Relaxed structures: F-43m InP(110) on F-43m InAs(110)

1 cell of InP(110) on 1 of InAs(110), with [1-10] along [1-10]; the film is strained by +3.4% and +3.4% in the plane and −2.1% along its normal. The learned potential PET-MAD placed the film on the substrate, for up to three pairs of terminations. DFT then relaxed up to 6 Å on each side of the interface, with the rest of the substrate held and the rest of the film rigid, and the same atoms of each slab alone.

The strained slab of F-43m InP(110) alone (11 In and 11 P atoms), relaxed in r2SCAN+rVV10:
22
Lattice="4.3047 0 0 0 6.0877 0 0 0 34.56" pbc="T T F"
P 4.277 4.732 6.921
In 2.125 3.534 7.563
In 4.277 0.076 9.054
P 2.125 1.539 9.136
In 2.123 3.125 11.195
P 4.275 4.611 11.151
In 4.271 0.066 13.207
P 2.12 1.541 13.207
In 2.119 3.109 15.243
P 4.272 4.585 15.244
In 4.271 0.066 17.28
P 2.12 1.541 17.28
In 2.119 3.109 19.316
P 4.272 4.585 19.316
In 4.271 0.066 21.352
P 2.12 1.541 21.352
In 2.125 3.127 23.354
P 4.278 4.613 23.411
P 2.132 1.539 25.419
In 4.285 0.089 25.491
In 2.129 3.527 26.991
P 4.284 4.728 27.624
